Relaxed structures: Fm-3m CoSi2(110) on Fm-3m CsF(110)

4 cells of CoSi2(110) on 3 of CsF(110), with [1-10] along [1-1-2]; the film is strained by −2.9% and −2.9% in the plane and +2.2% along its normal. The learned potential PET-MAD placed the film on the substrate, for up to three pairs of terminations. DFT then relaxed up to 6 Å on each side of the interface, with the rest of the substrate held and the rest of the film rigid, and the same atoms of each slab alone.

The interface (28 Co, 27 Cs, 27 F and 56 Si atoms), relaxed in r2SCAN+rVV10:
138
Lattice="4.2077 5.9507 0 -8.4155 5.9507 0 0 0 44.8" pbc="T T F"
Cs -0.002 0.001 6.554
Cs -4.209 5.952 6.554
Cs -0.002 5.952 6.554
F -4.196 2.971 6.753
F 0.012 2.971 6.753
F -4.196 8.922 6.753
F -6.318 5.956 8.52
F -2.111 5.956 8.52
F 2.097 5.956 8.52
Cs -2.091 2.983 8.671
Cs -6.299 8.933 8.671
Cs -2.091 8.933 8.671
F -4.205 2.975 10.82
F 0.003 2.975 10.82
Cs -4.221 5.95 10.762
Cs -0.013 5.95 10.762
Cs 4.195 5.95 10.762
F -4.205 8.925 10.82
Cs -2.104 2.975 12.898
Cs 2.104 2.975 12.898
F -6.312 5.951 12.898
F -2.104 5.951 12.898
F 2.104 5.951 12.898
Cs -2.104 8.926 12.898
Cs 0 0 15.002
F -4.208 2.975 15.002
F 0 2.975 15.002
Cs -4.208 5.951 15.002
Cs 0 5.951 15.002
F -4.208 8.926 15.002
Cs -2.104 2.975 17.106
Cs 2.104 2.975 17.106
F -6.312 5.951 17.106
F -2.104 5.951 17.106
F 2.104 5.951 17.106
Cs -2.104 8.926 17.106
F 0.122 2.966 19.203
Cs -4.232 5.938 19.219
Cs -8.385 5.957 19.204
F -4.209 8.922 19.196
F -0.12 8.917 19.196
Cs -0.011 5.938 19.255
Cs -2.104 2.967 21.161
F 2.147 5.901 21.308
F -6.279 5.933 21.431
F -2.198 5.972 21.386
Cs -6.18 8.933 21.425
Cs -2.212 8.894 21.378
F -0.006 3.098 22.989
F 0 8.752 23.007
Cs -0.037 0.316 23.36
Cs 0.013 5.928 23.36
Cs -4.203 5.505 23.471
F -4.269 9.443 24.531
Co -4.28 9.461 26.418
Co -2.178 3.506 26.735
Co -0.066 6.475 26.733
Si 1.955 2.769 26.78
Si -0.011 4.202 26.825
Si -2.233 5.788 26.819
Co -6.379 6.476 26.766
Si -4.242 7.173 26.821
Si 2.095 7.175 26.817
Si -0.136 8.748 26.793
Si -2.091 10.183 26.784
Si -4.308 11.736 26.856
Si -3.284 8.761 28.563
Si -5.278 10.147 28.574
Si -1.151 2.774 28.677
Co 1.005 3.496 28.727
Si -3.202 4.231 28.673
Si -5.364 5.759 28.686
Si 0.947 5.756 28.658
Co -3.234 6.509 28.735
Co 3.093 6.453 28.743
Si -7.394 7.197 28.691
Si -1.084 7.2 28.655
Co -1.147 9.454 28.723
Co -2.175 3.504 30.593
Si -0.046 4.223 30.614
Si -2.202 5.75 30.615
Co -6.381 6.476 30.61
Co -0.07 6.476 30.584
Si -4.254 7.204 30.63
Si 2.059 7.207 30.62
Si -6.405 8.726 30.626
Si -0.096 8.73 30.611
Co -4.276 9.451 30.551
Si -2.149 10.178 30.624
Si -4.302 11.699 30.632
Si -1.148 2.776 32.523
Co 0.982 3.502 32.523
Si -3.2 4.226 32.523
Si -5.356 5.751 32.523
Si 0.956 5.751 32.523
Co -3.226 6.477 32.523
Co 3.086 6.477 32.523
Si -7.408 7.202 32.523
Si -1.096 7.202 32.523
Si -3.252 8.726 32.523
Co -1.122 9.452 32.523
Si -5.304 10.177 32.523
Si -0.05 4.229 34.405
Si -2.194 5.746 34.406
Si -4.258 7.204 34.405
Si 2.054 7.204 34.405
Si -6.402 8.721 34.406
Si -0.09 8.721 34.406
Si -2.154 10.179 34.405
Si -4.298 11.697 34.406
Co -2.176 3.499 34.461
Co -6.384 6.474 34.461
Co -0.072 6.474 34.461
Co -4.28 9.449 34.461
Co 0.98 3.503 36.277
Co -3.228 6.478 36.277
Co 3.083 6.478 36.277
Co -1.124 9.454 36.277
Si -1.154 2.781 36.382
Si -3.195 4.224 36.382
Si -5.361 5.757 36.382
Si 0.95 5.757 36.382
Si -7.402 7.2 36.382
Si -1.091 7.2 36.382
Si -3.258 8.732 36.382
Si -5.298 10.175 36.382
Si -0.024 4.212 38.223
Si -2.22 5.767 38.222
Si -4.232 7.187 38.223
Si 2.079 7.187 38.223
Si -6.428 8.742 38.222
Si -0.116 8.742 38.222
Si -2.128 10.162 38.223
Si -4.324 11.717 38.222
Co -2.175 3.501 38.273
Co -6.382 6.477 38.273
Co -0.071 6.477 38.273
Co -4.278 9.452 38.273

The strained slab of Fm-3m CoSi2(110) alone (28 Co and 56 Si atoms), relaxed in r2SCAN+rVV10:
84
Lattice="4.2077 5.9507 0 -8.4155 5.9507 0 0 0 25.6" pbc="T T F"
Co -2.175 3.507 6.981
Co -6.383 6.482 6.981
Co -0.071 6.482 6.981
Co -4.279 9.458 6.981
Si 1.977 2.803 7.084
Si -0.015 4.211 7.084
Si -2.231 5.778 7.084
Si 4.081 5.778 7.084
Si -4.222 7.186 7.084
Si 2.089 7.186 7.084
Si -0.127 8.754 7.084
Si -2.118 10.162 7.084
Si -1.161 2.791 8.926
Si -3.188 4.223 8.926
Si -5.369 5.766 8.926
Si 0.942 5.766 8.926
Si -7.396 7.199 8.926
Si -1.084 7.199 8.926
Si -3.265 8.741 8.926
Si -5.292 10.174 8.926
Co 0.981 3.507 9.006
Co -3.227 6.482 9.006
Co 3.085 6.482 9.006
Co -1.123 9.458 9.006
Co -2.175 3.507 10.863
Si -0.045 4.233 10.895
Si -2.2 5.757 10.895
Co -6.382 6.482 10.863
Co -0.071 6.482 10.863
Si -4.253 7.208 10.895
Si 2.059 7.208 10.895
Si -6.408 8.732 10.895
Si -0.097 8.732 10.895
Co -4.278 9.458 10.863
Si -2.149 10.184 10.895
Si -4.304 11.707 10.895
Si -1.149 2.781 12.799
Co 0.981 3.507 12.799
Si -3.201 4.232 12.8
Si -5.356 5.757 12.799
Si 0.955 5.757 12.799
Co -3.227 6.483 12.799
Co 3.085 6.483 12.799
Si -7.408 7.207 12.8
Si -1.097 7.207 12.8
Si -3.252 8.732 12.799
Co -1.123 9.458 12.799
Si -5.305 10.183 12.8
Co -2.177 3.505 14.737
Si -0.051 4.234 14.681
Si -2.195 5.752 14.682
Co -6.385 6.48 14.737
Co -0.073 6.48 14.737
Si -4.259 7.21 14.681
Si 2.053 7.21 14.681
Si -6.403 8.727 14.682
Si -0.091 8.727 14.682
Co -4.281 9.455 14.737
Si -2.155 10.185 14.681
Si -4.299 11.702 14.682
Co 0.979 3.509 16.553
Co -3.229 6.484 16.553
Co 3.083 6.484 16.553
Co -1.125 9.459 16.553
Si -1.155 2.787 16.658
Si -3.195 4.23 16.658
Si -5.362 5.763 16.658
Si 0.949 5.762 16.658
Si -7.403 7.206 16.658
Si -1.092 7.206 16.658
Si -3.258 8.738 16.658
Si -5.299 10.181 16.658
Co -2.175 3.507 18.549
Si -0.025 4.218 18.499
Si -2.221 5.773 18.498
Co -6.383 6.482 18.549
Co -0.071 6.482 18.549
Si -4.233 7.193 18.499
Si 2.079 7.193 18.499
Si -6.429 8.748 18.498
Si -0.117 8.748 18.498
Co -4.279 9.458 18.549
Si -2.129 10.168 18.499
Si -4.325 11.723 18.498
